Relaxed structures: I4/mcm W5Si3(110) on I4/mcm W2B(211)

3 cells of W5Si3(110) on 3 of W2B(211), with [1-1-1] along [01-1]; the film is strained by +2.1% and −2.7% in the plane and +0.4% along its normal. The learned potential PET-MAD placed the film on the substrate, for up to three pairs of terminations. DFT then relaxed up to 6 Å on each side of the interface, with the rest of the substrate held and the rest of the film rigid, and the same atoms of each slab alone.

The interface (36 B, 36 Si and 132 W atoms), relaxed in r2SCAN+rVV10:
204
Lattice="-0.8855 7.2473 0 -13.7494 0 0 0 0 40.32" pbc="T T F"
B -12.808 3.391 7.112
B -8.225 3.391 7.112
B -3.641 3.391 7.112
W -10.409 6.94 7.336
W -5.825 6.94 7.336
W -1.242 6.94 7.336
W -10.525 3.904 7.45
W -5.942 3.904 7.45
W -1.359 3.904 7.45
B -13.863 2.01 7.532
B -9.28 2.01 7.532
B -4.697 2.01 7.532
W -11.646 1.401 7.585
W -7.063 1.401 7.585
W -2.48 1.401 7.585
W -12.745 5.61 7.791
W -8.161 5.61 7.791
W -3.578 5.61 7.791
B -11.685 7.131 9.243
B -7.102 7.131 9.243
B -2.519 7.131 9.243
W -12.874 3.412 9.406
W -8.291 3.412 9.406
W -3.708 3.412 9.406
W -13.047 0.421 9.616
W -8.463 0.421 9.616
W -3.88 0.421 9.616
W -10.473 5.153 9.674
W -5.89 5.153 9.674
W -1.306 5.153 9.674
W -10.605 2.178 9.964
W -6.021 2.178 9.964
W -1.438 2.178 9.964
B -12.733 5.696 10.146
B -8.15 5.696 10.146
B -3.567 5.696 10.146
B -14.112 3.785 11.389
B -9.529 3.785 11.389
B -4.946 3.785 11.389
W -11.629 7.218 11.531
W -7.046 7.218 11.531
W -2.463 7.218 11.531
W -12.96 1.817 11.9
W -8.377 1.817 11.9
W -3.793 1.817 11.9
W -11.771 4.214 11.853
W -7.187 4.214 11.853
W -2.604 4.214 11.853
W -13.937 6.051 12.251
W -9.354 6.051 12.251
W -4.771 6.051 12.251
B -10.668 2.155 12.427
B -6.085 2.155 12.427
B -1.502 2.155 12.427
B -11.901 0.445 13.525
B -7.317 0.445 13.525
B -2.734 0.445 13.525
W -14.1 3.796 13.701
W -9.517 3.796 13.701
W -4.934 3.796 13.701
W -9.604 0.793 14.048
W -5.027 0.786 14.05
W -0.435 0.784 14.052
W -11.734 5.635 14.106
W -7.137 5.63 14.121
W -2.59 5.659 14.092
W -7.23 2.627 14.454
W -2.649 2.631 14.471
W -11.814 2.655 14.455
B -14.059 5.964 14.642
B -9.402 6.013 14.569
B -4.854 5.992 14.625
B -1.454 4.389 15.638
B -6.102 4.215 15.778
W -11.989 0.404 15.891
W -7.398 0.374 15.906
W -2.838 0.356 15.932
B -10.716 4.188 15.881
W -3.786 4.589 16.244
W -9.56 2.247 16.314
W -0.439 2.258 16.294
W -12.966 4.659 16.27
W -8.406 4.67 16.312
W -4.998 2.167 16.351
W -10.587 6.436 16.527
W -6.019 6.43 16.642
W -1.429 6.553 16.666
B -2.717 2.531 16.82
B -7.257 2.636 16.79
B -11.83 2.705 16.802
B -8.6 0.783 17.934
B -13.124 0.888 17.912
W -1.531 4.224 17.93
B -3.979 0.774 18.05
W -6.121 4.162 18.133
W -10.915 1.236 18.382
W -10.824 4.305 18.413
W -6.332 1.141 18.474
W -3.73 5.999 18.528
W -1.624 1.321 18.619
W -12.946 5.984 18.569
B -10.63 6.609 18.621
W -8.472 3.09 18.745
W -8.493 6.033 18.707
W -13.081 2.984 18.939
W -3.766 3.017 18.883
B -6.152 6.321 18.881
B -1.454 6.404 18.946
W -4.299 0.388 20.36
W -1.426 4.573 20.5
Si -13.544 7.177 20.634
W -11.056 2.279 20.716
W -5.785 2.595 20.664
W -6.86 4.956 20.693
W -10.8 6.85 20.681
Si -8.434 1.891 20.77
Si -4.196 4.857 20.768
W -2.533 7.074 20.82
W -9.383 4.399 21.391
W -12.455 4.822 21.351
W -7.111 0.018 21.544
W -13.811 1.989 21.494
W -2.961 2.548 21.562
Si -5.081 1.337 22.832
Si -0.861 3.856 22.924
W -11.577 0.365 22.981
W -9.451 1.607 23.028
W -7.287 2.782 23.01
Si -11.595 3.05 22.976
W -5.162 4.034 23.044
W -3.033 5.257 23.032
Si -10.285 6.187 22.99
W -0.854 6.436 22.983
Si -2.144 0.628 23.055
Si -7.335 5.38 23.057
W -7.272 0.098 24.321
W -13.72 1.918 24.318
W -3.029 2.521 24.334
W -9.434 4.301 24.328
W -12.456 4.939 24.309
W -5.133 6.723 24.357
Si -8.346 2.205 25.286
W -5.605 2.182 25.318
Si -4.063 4.623 25.3
Si -13.533 7.039 25.271
W -11.113 2.204 25.363
W -6.823 4.619 25.406
W -1.314 4.603 25.36
W -10.789 7.018 25.367
W -2.514 7.047 25.38
Si -3.63 0.997 26.375
Si -1.486 2.205 26.369
Si -13.091 3.413 26.375
Si -10.948 4.621 26.369
Si -8.803 5.829 26.375
Si -6.66 7.036 26.369
W -13.254 1.004 27.385
W -7.753 0.991 27.386
W -8.966 3.419 27.385
W -3.465 3.407 27.386
W -12.927 5.822 27.386
W -4.678 5.835 27.385
Si -10.504 0.996 27.494
Si -6.216 3.412 27.494
Si -1.928 5.827 27.494
W -2.109 0.712 28.408
W -5.15 1.279 28.405
W -11.57 3.128 28.408
W -0.862 3.694 28.405
W -7.282 5.543 28.408
W -10.324 6.11 28.405
W -11.579 0.392 29.74
W -9.434 1.597 29.74
W -7.291 2.808 29.74
W -5.146 4.013 29.74
W -3.003 5.224 29.74
W -0.858 6.429 29.74
Si -7.312 0.166 29.782
Si -13.704 1.822 29.781
Si -3.024 2.581 29.782
Si -9.416 4.238 29.781
Si -12.485 4.997 29.782
Si -5.128 6.654 29.781
W -2.097 0.665 31.169
W -5.164 1.326 31.172
W -11.559 3.081 31.169
W -0.876 3.742 31.172
W -7.271 5.496 31.169
W -10.337 6.158 31.172
W -13.254 1.01 32.111
Si -10.507 0.996 32.138
W -7.759 0.984 32.114
W -8.966 3.425 32.111
Si -6.219 3.412 32.138
W -3.471 3.4 32.114
W -12.932 5.816 32.114
W -4.678 5.841 32.111
Si -1.931 5.827 32.138
Si -3.636 0.992 33.24
Si -1.493 2.202 33.229
Si -13.098 3.407 33.24
Si -10.954 4.618 33.229
Si -8.81 5.823 33.24
Si -6.666 7.033 33.229

The strained slab of I4/mcm W5Si3(110) alone (36 Si and 60 W atoms), relaxed in r2SCAN+rVV10:
96
Lattice="-0.8855 7.2473 0 -13.7494 0 0 0 0 25.92" pbc="T T F"
Si -8.372 2.247 6.567
Si -4.084 4.663 6.567
Si -13.546 7.078 6.567
W -11.105 2.191 6.845
W -5.639 2.305 6.845
W -6.817 4.607 6.844
W -1.351 4.721 6.845
W -2.529 7.023 6.844
W -10.813 7.136 6.845
W -7.242 0.127 7.641
W -13.79 1.951 7.641
W -2.954 2.543 7.64
W -9.502 4.366 7.641
W -12.416 4.958 7.641
W -5.214 6.782 7.641
W -11.585 0.415 9.044
W -9.447 1.664 9.044
W -7.297 2.83 9.044
W -5.159 4.08 9.044
W -3.009 5.246 9.043
W -0.871 6.496 9.044
Si -2.154 0.64 9.066
Si -5.129 1.438 9.065
Si -11.615 3.056 9.066
Si -0.841 3.854 9.065
Si -7.327 5.471 9.066
Si -10.302 6.27 9.065
W -7.299 0.136 10.387
W -13.733 1.943 10.387
W -3.011 2.552 10.387
W -9.445 4.359 10.387
W -12.473 4.967 10.387
W -5.157 6.775 10.387
Si -8.372 2.248 11.339
Si -4.084 4.663 11.339
Si -13.546 7.079 11.339
W -11.128 2.246 11.429
W -5.617 2.249 11.427
W -6.84 4.662 11.429
W -1.329 4.664 11.427
W -10.791 7.08 11.427
W -2.552 7.078 11.429
Si -3.642 1.04 12.448
Si -1.498 2.248 12.443
Si -13.103 3.456 12.448
Si -10.96 4.663 12.443
Si -8.815 5.872 12.448
Si -6.672 7.079 12.443
W -13.266 1.046 13.458
W -7.765 1.034 13.459
W -3.477 3.45 13.459
W -8.978 3.462 13.458
W -12.939 5.865 13.459
W -4.69 5.878 13.458
Si -10.516 1.039 13.568
Si -6.228 3.454 13.568
Si -1.94 5.87 13.568
W -2.121 0.755 14.481
W -5.162 1.321 14.479
W -11.582 3.17 14.481
W -0.874 3.737 14.479
W -7.295 5.586 14.481
W -10.336 6.153 14.479
W -11.591 0.435 15.813
W -9.446 1.64 15.813
W -7.303 2.851 15.813
W -5.158 4.056 15.813
W -3.015 5.266 15.813
W -0.87 6.472 15.813
Si -7.324 0.208 15.855
Si -13.716 1.865 15.854
Si -3.036 2.624 15.855
Si -9.428 4.281 15.854
Si -12.497 5.04 15.855
Si -5.14 6.697 15.854
W -2.109 0.708 17.242
W -5.176 1.369 17.245
W -11.571 3.123 17.242
W -0.888 3.785 17.245
W -7.283 5.539 17.242
W -10.349 6.2 17.245
Si -10.519 1.039 18.211
W -7.771 1.027 18.188
W -13.266 1.052 18.185
W -3.483 3.443 18.188
W -8.978 3.468 18.185
Si -6.231 3.454 18.211
W -12.944 5.858 18.188
W -4.69 5.884 18.185
Si -1.943 5.87 18.211
Si -3.648 1.034 19.314
Si -1.505 2.245 19.302
Si -13.11 3.45 19.314
Si -10.966 4.66 19.302
Si -8.822 5.866 19.314
Si -6.678 7.076 19.302

The interface (36 B, 36 Si and 132 W atoms), relaxed in r2SCAN+rVV10:
204
Lattice="-0.8855 7.2473 0 -13.7494 0 0 0 0 40.32" pbc="T T F"
B -12.808 3.391 7.02
B -8.225 3.391 7.02
B -3.641 3.391 7.02
W -10.409 6.94 7.244
W -5.825 6.94 7.244
W -1.242 6.94 7.244
B -13.863 2.01 7.439
B -9.28 2.01 7.439
B -4.697 2.01 7.439
W -10.525 3.904 7.357
W -5.942 3.904 7.357
W -1.359 3.904 7.357
W -11.646 1.401 7.493
W -7.063 1.401 7.493
W -2.48 1.401 7.493
W -12.745 5.61 7.699
W -8.161 5.61 7.699
W -3.578 5.61 7.699
B -11.685 7.131 9.151
B -7.102 7.131 9.151
B -2.519 7.131 9.151
W -12.874 3.412 9.314
W -8.291 3.412 9.314
W -3.708 3.412 9.314
W -13.047 0.421 9.523
W -8.463 0.421 9.523
W -3.88 0.421 9.523
W -10.473 5.153 9.581
W -5.89 5.153 9.581
W -1.306 5.153 9.581
W -10.605 2.178 9.872
W -6.021 2.178 9.872
W -1.438 2.178 9.872
B -12.733 5.696 10.053
B -8.15 5.696 10.053
B -3.567 5.696 10.053
B -14.112 3.785 11.297
B -9.529 3.785 11.297
B -4.946 3.785 11.297
W -11.629 7.218 11.439
W -7.046 7.218 11.439
W -2.463 7.218 11.439
W -12.96 1.817 11.808
W -8.377 1.817 11.808
W -3.793 1.817 11.808
W -11.771 4.214 11.761
W -7.187 4.214 11.761
W -2.604 4.214 11.761
W -13.937 6.051 12.159
W -9.354 6.051 12.159
W -4.771 6.051 12.159
B -10.668 2.155 12.334
B -6.085 2.155 12.334
B -1.502 2.155 12.334
B -11.901 0.445 13.433
B -7.317 0.445 13.433
B -2.734 0.445 13.433
W -14.1 3.796 13.608
W -9.517 3.796 13.608
W -4.934 3.796 13.608
W -9.606 0.769 13.958
W -5.005 0.769 13.958
W -0.442 0.773 13.985
W -2.6 5.647 14.034
W -11.778 5.653 14.009
W -7.188 5.66 13.994
W -11.834 2.649 14.385
W -7.221 2.657 14.393
W -2.642 2.665 14.437
B -14.126 5.909 14.631
B -9.497 5.935 14.566
B -4.912 5.911 14.587
B -5.987 4.436 15.524
B -10.622 4.38 15.58
B -1.436 4.393 15.647
W -12.007 0.334 15.751
W -7.387 0.356 15.774
W -2.806 0.353 15.797
W -9.623 2.276 16.141
W -5.043 2.266 16.18
W -0.501 2.278 16.219
W -12.932 4.635 16.218
W -8.354 4.641 16.197
W -3.741 4.672 16.268
W -10.568 6.503 16.612
W -5.976 6.539 16.571
B -11.972 2.5 16.742
W -1.448 6.483 16.72
B -7.438 2.43 16.815
B -2.795 2.468 16.866
B -13.024 1.016 17.655
B -8.415 1.056 17.735
B -3.832 1.072 17.758
W -6.204 4.124 17.759
W -10.685 4.191 17.926
W -1.599 4.186 18.096
W -10.778 1.107 18.195
W -6.242 1.168 18.42
W -1.641 1.158 18.438
W -13.004 5.998 18.536
W -8.412 5.994 18.603
B -6.152 6.373 18.736
W -12.958 3.143 18.78
W -3.945 3.18 18.762
W -3.93 6.108 18.757
B -10.725 6.33 18.92
W -8.422 3.079 18.965
B -1.628 6.275 19.14
Si -13.04 0.897 19.767
Si -10.689 2.585 20.005
Si -6.472 4.773 19.986
Si -8.059 0.074 20.72
W -10.612 4.934 20.7
W -10.785 0.079 20.814
W -6.488 2.369 20.802
W -1.203 2.47 20.765
Si -13.445 4.708 20.753
W -2.435 4.815 20.791
W -6.233 7.136 20.812
Si -3.839 2.203 20.952
W -2.73 0.153 21.666
W -14.388 6.836 21.744
W -9.118 2.095 21.811
W -12.31 2.652 21.843
W -4.88 4.484 21.802
W -8.13 5.036 21.758
W -7.056 0.513 23.142
Si -0.692 1.501 23.102
Si -7.027 3.191 23.145
Si -10.161 3.955 23.137
W -12.258 5.371 23.107
W -10.106 6.615 23.143
Si -11.383 0.752 23.18
W -4.918 1.744 23.212
W -2.775 2.946 23.21
W -0.653 4.185 23.162
Si -2.76 5.595 23.16
Si -5.774 6.39 23.151
W -2.784 0.235 24.51
W -9.212 2.067 24.534
W -4.928 4.477 24.522
W -7.949 5.076 24.514
W -14.411 6.894 24.511
W -12.276 2.651 24.554
Si -13.3 4.795 25.43
Si -9.032 7.184 25.436
W -1.111 2.347 25.547
W -6.604 2.359 25.549
Si -3.85 2.357 25.467
W -10.572 4.763 25.547
W -2.316 4.775 25.549
W -11.777 7.191 25.549
W -6.284 7.179 25.547
Si -12.878 1.145 26.561
Si -10.734 2.353 26.556
Si -8.59 3.561 26.561
Si -6.446 4.768 26.556
Si -4.302 5.977 26.561
Si -2.158 7.184 26.556
W -3.252 1.139 27.572
W -8.753 1.152 27.571
W -12.713 3.555 27.572
W -4.465 3.567 27.571
W -13.926 5.983 27.571
W -8.425 5.97 27.572
Si -6.002 1.144 27.681
Si -1.714 3.559 27.681
Si -11.176 5.975 27.681
W -11.358 0.858 28.593
W -0.646 1.428 28.592
W -7.07 3.274 28.593
W -10.108 3.844 28.592
W -2.783 5.689 28.593
W -5.82 6.26 28.592
Si -2.818 0.308 29.95
W -7.077 0.55 29.938
W -4.932 1.735 29.941
Si -9.195 1.975 29.949
Si -12.279 2.724 29.95
W -2.789 2.966 29.938
W -0.644 4.15 29.941
Si -4.907 4.39 29.949
Si -7.991 5.14 29.95
W -12.251 5.382 29.938
W -10.105 6.566 29.941
Si -14.368 6.806 29.949
W -11.287 0.866 31.347
W -0.719 1.422 31.346
W -6.999 3.282 31.347
W -10.18 3.838 31.346
W -2.711 5.697 31.347
W -5.892 6.254 31.346
W -3.256 1.11 32.25
W -12.718 3.526 32.25
W -8.43 5.942 32.25
W -8.744 1.189 32.251
W -4.456 3.605 32.251
W -13.917 6.02 32.251
Si -6.004 1.142 32.366
Si -1.717 3.558 32.366
Si -11.178 5.974 32.366
Si -12.883 1.147 33.317
Si -8.595 3.563 33.317
Si -4.307 5.978 33.317

The strained slab of I4/mcm W5Si3(110) alone (36 Si and 60 W atoms), relaxed in r2SCAN+rVV10:
96
Lattice="-0.8855 7.2473 0 -13.7494 0 0 0 0 26.88" pbc="T T F"
Si -10.72 2.533 6.644
Si -12.823 1.341 6.659
Si -6.393 4.848 6.697
Si -8.068 0.042 7.614
Si -3.808 2.395 7.599
Si -13.294 4.927 7.611
W -10.835 0.083 7.78
W -1.06 2.421 7.807
W -6.51 2.497 7.819
W -10.599 4.869 7.814
W -6.239 7.207 7.796
W -2.239 4.75 7.89
W -9.177 2.139 8.643
W -14.416 7.011 8.637
W -2.714 0.345 8.711
W -12.226 2.805 8.723
W -4.819 4.627 8.673
W -7.963 5.101 8.666
W -7.025 0.597 10.049
W -4.9 1.894 10.049
Si -11.33 0.873 10.07
Si -0.634 1.642 10.099
W -2.76 3.064 10.084
Si -7.079 3.236 10.088
Si -10.063 4.043 10.079
W -0.599 4.287 10.073
W -12.216 5.471 10.058
Si -2.724 5.712 10.097
Si -5.742 6.494 10.084
W -10.064 6.701 10.062
W -2.747 0.346 11.426
W -9.181 2.148 11.427
W -4.886 4.576 11.421
W -7.921 5.169 11.411
W -14.354 6.995 11.415
W -12.213 2.76 11.456
Si -8.1 0.044 12.351
Si -3.833 2.446 12.361
Si -13.274 4.883 12.353
W -10.852 0.045 12.461
W -5.359 0.033 12.459
W -1.071 2.449 12.459
W -6.564 2.461 12.461
W -10.533 4.864 12.459
W -2.276 4.876 12.461
Si -1.233 0.038 13.468
Si -12.838 1.246 13.473
Si -10.694 2.454 13.468
Si -8.55 3.662 13.473
Si -6.406 4.87 13.468
Si -4.262 6.078 13.473
W -3.212 1.24 14.484
W -8.713 1.253 14.483
W -12.674 3.656 14.484
W -4.425 3.669 14.483
W -13.887 6.084 14.483
W -8.386 6.072 14.484
Si -5.963 1.245 14.593
Si -1.675 3.661 14.593
Si -11.136 6.076 14.593
W -11.319 0.959 15.505
W -0.607 1.53 15.504
W -7.031 3.375 15.505
W -10.068 3.945 15.504
W -2.743 5.79 15.505
W -5.78 6.361 15.504
Si -2.778 0.409 16.862
W -7.038 0.652 16.85
W -4.893 1.836 16.853
Si -9.155 2.076 16.861
Si -12.24 2.825 16.862
W -2.75 3.067 16.85
W -0.605 4.252 16.853
Si -4.867 4.492 16.861
Si -7.952 5.241 16.862
W -12.211 5.483 16.85
W -10.066 6.667 16.853
Si -14.329 6.907 16.861
W -11.248 0.967 18.259
W -0.68 1.524 18.258
W -6.96 3.383 18.259
W -10.141 3.939 18.258
W -2.671 5.799 18.259
W -5.853 6.355 18.258
W -3.217 1.211 19.162
W -8.704 1.29 19.163
W -12.679 3.627 19.162
W -4.417 3.706 19.163
W -8.391 6.043 19.162
W -13.878 6.122 19.163
Si -5.965 1.243 19.278
Si -1.677 3.659 19.278
Si -11.139 6.075 19.278
Si -12.844 1.248 20.229
Si -8.556 3.664 20.229
Si -4.268 6.08 20.229

The interface (36 B, 36 Si and 132 W atoms), relaxed in r2SCAN+rVV10:
204
Lattice="-0.8855 7.2473 0 -13.7494 0 0 0 0 40.32" pbc="T T F"
B -12.808 3.391 7.297
B -8.225 3.391 7.297
B -3.641 3.391 7.297
W -10.409 6.94 7.521
W -5.825 6.94 7.521
W -1.242 6.94 7.521
W -10.525 3.904 7.634
W -5.942 3.904 7.634
W -1.359 3.904 7.634
B -13.863 2.01 7.716
B -9.28 2.01 7.716
B -4.697 2.01 7.716
W -11.646 1.401 7.77
W -7.063 1.401 7.77
W -2.48 1.401 7.77
W -12.745 5.61 7.976
W -8.161 5.61 7.976
W -3.578 5.61 7.976
B -11.685 7.131 9.428
B -7.102 7.131 9.428
B -2.519 7.131 9.428
W -12.874 3.412 9.591
W -8.291 3.412 9.591
W -3.708 3.412 9.591
W -13.047 0.421 9.8
W -8.463 0.421 9.8
W -3.88 0.421 9.8
W -10.473 5.153 9.858
W -5.89 5.153 9.858
W -1.306 5.153 9.858
W -10.605 2.178 10.149
W -6.021 2.178 10.149
W -1.438 2.178 10.149
B -12.733 5.696 10.33
B -8.15 5.696 10.33
B -3.567 5.696 10.33
B -14.112 3.785 11.574
B -9.529 3.785 11.574
B -4.946 3.785 11.574
W -11.629 7.218 11.716
W -7.046 7.218 11.716
W -2.463 7.218 11.716
W -11.771 4.214 12.038
W -7.187 4.214 12.038
W -2.604 4.214 12.038
W -12.96 1.817 12.085
W -8.377 1.817 12.085
W -3.793 1.817 12.085
W -13.937 6.051 12.436
W -9.354 6.051 12.436
W -4.771 6.051 12.436
B -10.668 2.155 12.611
B -6.085 2.155 12.611
B -1.502 2.155 12.611
B -11.901 0.445 13.71
B -7.317 0.445 13.71
B -2.734 0.445 13.71
W -14.1 3.796 13.886
W -9.517 3.796 13.886
W -4.934 3.796 13.886
W -9.595 0.793 14.236
W -5.033 0.758 14.236
W -0.438 0.797 14.217
W -11.712 5.645 14.281
W -7.145 5.616 14.326
W -2.577 5.656 14.3
W -11.804 2.648 14.626
W -2.648 2.633 14.613
W -7.235 2.631 14.667
B -14.005 6.01 14.775
B -9.404 5.996 14.781
B -4.877 5.991 14.844
B -1.538 4.243 15.908
B -10.707 4.213 16.023
B -6.119 4.208 16.028
W -11.99 0.416 16.07
W -7.39 0.375 16.099
W -2.829 0.388 16.088
W -12.986 4.628 16.395
W -4.979 2.204 16.458
W -0.386 2.215 16.487
W -9.556 2.25 16.498
W -8.392 4.651 16.52
W -3.808 4.655 16.48
W -10.585 6.458 16.742
W -1.437 6.51 16.771
B -2.572 2.675 16.871
B -7.254 2.648 17.034
B -11.806 2.706 16.952
W -6.012 6.407 16.951
B -8.586 0.772 18.093
B -3.958 0.79 18.108
B -13.2 0.777 18.182
W -1.519 4.292 18.2
W -6.303 1.092 18.526
W -6.153 4.166 18.469
W -10.77 4.29 18.487
W -10.924 1.282 18.579
W -12.919 6.013 18.561
W -1.673 1.335 18.794
W -3.776 2.916 18.753
W -3.795 6.109 18.764
W -8.468 5.953 18.886
B -10.642 6.555 18.926
W -13.001 2.994 18.997
W -8.569 2.984 19.114
B -1.434 6.649 19.055
B -6.2 6.326 19.456
Si -8.973 0.766 20.302
Si -2.642 4.525 20.461
Si -6.766 2.252 20.582
Si -14.267 5.684 20.56
Si -12.096 7.057 20.601
Si -4.851 3.584 20.72
Si -9.583 4.59 21.121
Si -13.878 2.096 21.231
W -11.076 2.258 21.242
Si -5.143 7.052 21.238
W -12.22 4.597 21.342
W -6.907 4.706 21.291
W -2.508 7.06 21.289
W -7.819 7.107 21.378
W -2.832 2.171 21.464
W -8.487 2.558 22.374
W -12.73 0.149 22.52
W -5.351 1.869 22.547
W -1.133 4.243 22.484
W -10.507 6.705 22.47
W -4.136 5.009 22.559
Si -10.575 1.428 23.738
W -12.72 2.82 23.71
W -8.445 5.242 23.733
W -3.249 0.395 23.808
Si -7.52 0.641 23.779
W -1.106 1.617 23.769
Si -3.224 3.032 23.839
Si -6.347 3.825 23.769
W -10.566 4.041 23.755
Si -12.675 5.447 23.785
Si -2.014 6.245 23.77
W -6.276 6.45 23.759
W -12.728 0.099 25.195
W -5.41 1.936 25.203
W -8.443 2.516 25.164
W -1.108 4.344 25.182
W -4.146 4.929 25.21
W -10.575 6.773 25.175
Si -13.794 2.217 26.072
Si -9.506 4.633 26.072
Si -5.218 7.049 26.072
W -11.045 2.213 26.179
W -2.788 2.225 26.182
W -12.25 4.641 26.182
W -6.757 4.629 26.179
W -2.469 7.045 26.179
W -7.962 7.057 26.182
Si -9.062 1.011 27.193
Si -6.918 2.218 27.188
Si -4.774 3.426 27.193
Si -2.631 4.634 27.188
Si -14.236 5.842 27.193
Si -12.092 7.05 27.188
W -13.185 1.008 28.202
W -4.935 1.016 28.201
W -8.897 3.424 28.202
W -0.647 3.431 28.201
W -10.108 5.847 28.201
W -4.609 5.839 28.202
Si -2.188 1.007 28.294
Si -11.649 3.423 28.294
Si -7.361 5.838 28.294
W -7.545 0.705 29.23
W -10.576 1.311 29.232
W -3.257 3.121 29.23
W -6.288 3.727 29.232
W -12.718 5.537 29.23
W -2.001 6.143 29.232
Si -12.687 0.181 30.564
W -3.257 0.423 30.579
W -1.118 1.594 30.579
Si -5.444 1.83 30.564
Si -8.399 2.597 30.564
W -12.719 2.838 30.579
W -10.58 4.01 30.579
Si -1.156 4.245 30.564
Si -4.111 5.013 30.564
W -8.431 5.254 30.579
W -6.292 6.425 30.579
Si -10.617 6.661 30.564
W -7.554 0.621 31.943
W -10.562 1.401 31.941
W -3.266 3.036 31.943
W -6.274 3.817 31.941
W -12.727 5.452 31.943
W -1.986 6.233 31.941
W -4.938 0.915 32.787
W -13.186 1.114 32.786
W -0.65 3.331 32.787
W -8.898 3.53 32.786
W -10.111 5.746 32.787
W -4.61 5.946 32.786
Si -2.189 1.007 33.033
Si -11.65 3.423 33.033
Si -7.362 5.838 33.033

The strained slab of I4/mcm W5Si3(110) alone (36 Si and 60 W atoms), relaxed in r2SCAN+rVV10:
96
Lattice="-0.8855 7.2473 0 -13.7494 0 0 0 0 25.92" pbc="T T F"
Si -9.072 0.988 6.679
Si -6.928 2.196 6.656
Si -4.784 3.404 6.679
Si -2.64 4.612 6.656
Si -14.245 5.82 6.679
Si -12.101 7.028 6.656
Si -13.802 2.196 7.63
Si -9.514 4.612 7.63
Si -5.226 7.028 7.63
W -11.085 2.176 7.751
W -2.771 2.217 7.752
W -12.232 4.633 7.752
W -6.797 4.591 7.751
W -7.944 7.048 7.752
W -2.509 7.007 7.751
W -12.735 0.113 8.718
W -5.409 1.864 8.718
W -8.447 2.528 8.718
W -1.121 4.28 8.718
W -4.159 4.944 8.718
W -10.582 6.696 8.718
W -3.275 0.367 10.069
Si -7.544 0.585 10.075
Si -10.599 1.392 10.074
W -1.119 1.61 10.068
W -12.737 2.783 10.069
Si -3.256 3.001 10.075
Si -6.311 3.807 10.074
W -10.58 4.025 10.068
W -8.449 5.199 10.069
Si -12.718 5.416 10.075
Si -2.023 6.223 10.074
W -6.293 6.441 10.068
W -12.729 0.063 11.43
W -5.414 1.914 11.431
W -8.441 2.479 11.43
W -1.126 4.33 11.431
W -4.153 4.895 11.43
W -10.588 6.745 11.431
Si -13.805 2.195 12.354
Si -9.517 4.611 12.354
Si -5.229 7.027 12.354
W -11.056 2.191 12.461
W -2.799 2.203 12.463
W -12.261 4.619 12.463
W -6.768 4.607 12.461
W -7.973 7.034 12.463
W -2.48 7.022 12.461
Si -9.073 0.989 13.475
Si -6.929 2.196 13.47
Si -4.785 3.404 13.475
Si -2.641 4.612 13.47
Si -14.246 5.82 13.475
Si -12.103 7.028 13.47
W -13.196 0.986 14.483
W -4.946 0.993 14.482
W -8.908 3.402 14.483
W -0.658 3.409 14.482
W -10.119 5.825 14.482
W -4.62 5.817 14.483
Si -2.198 0.985 14.575
Si -11.66 3.401 14.575
Si -7.372 5.816 14.575
W -7.555 0.683 15.512
W -10.587 1.289 15.514
W -3.268 3.099 15.512
W -6.299 3.705 15.514
W -12.729 5.514 15.512
W -2.011 6.121 15.514
Si -12.698 0.159 16.846
Si -5.454 1.808 16.846
Si -8.41 2.575 16.846
Si -1.166 4.223 16.846
Si -4.122 4.991 16.846
Si -10.628 6.639 16.846
W -3.268 0.401 16.861
W -1.129 1.572 16.861
W -12.729 2.816 16.861
W -10.59 3.987 16.861
W -8.442 5.232 16.861
W -6.302 6.403 16.861
W -7.564 0.598 18.224
W -10.573 1.379 18.222
W -3.276 3.014 18.224
W -6.285 3.795 18.222
W -12.738 5.43 18.224
W -1.997 6.211 18.222
W -4.948 0.893 19.068
W -13.197 1.092 19.068
W -0.66 3.308 19.068
W -8.909 3.508 19.068
W -10.122 5.724 19.068
W -4.621 5.924 19.068
Si -2.2 0.985 19.315
Si -11.661 3.401 19.315
Si -7.373 5.816 19.315
